Relaxed structures from a DFT study of gaseous ZrMeCl; name: chloro(methyl)zirconium

They can include metastable forms and fragments. An ion may have rearranged or come apart. Learned potentials proposed many of the starting structures.

The neutral form of ZrMeCl (1 C, 1 Cl, 3 H and 1 Zr atoms, triplet), relaxed in ωB97X-D3(BJ):
6
pbc="F F F"
Zr -1.129 -0.12 0.932
C 0.427 -0.343 -0.612
H -0.063 -0.495 -1.588
H 1.13 0.488 -0.719
H 1.011 -1.252 -0.398
Cl -1.377 1.721 2.384

The cation of ZrMeCl (1 C, 1 Cl, 3 H and 1 Zr atoms, charge +1, doublet), relaxed in ωB97X-D3(BJ):
6
pbc="F F F"
Zr -1.48 -0.101 0.455
C 0.372 -0.194 -0.578
H 0.247 -0.683 -1.555
H 0.776 0.813 -0.734
H 1.096 -0.768 0.015
Cl -1.01 0.934 2.398

The anion of ZrMeCl (1 C, 1 Cl, 3 H and 1 Zr atoms, charge -1, doublet), relaxed in ωB97X-D3(BJ):
6
pbc="F F F"
Zr -0.996 0.112 0.917
C 0.522 -0.318 -0.668
H -0.108 -0.473 -1.566
H 1.376 0.303 -0.948
H 0.897 -1.317 -0.368
Cl -1.691 1.693 2.633
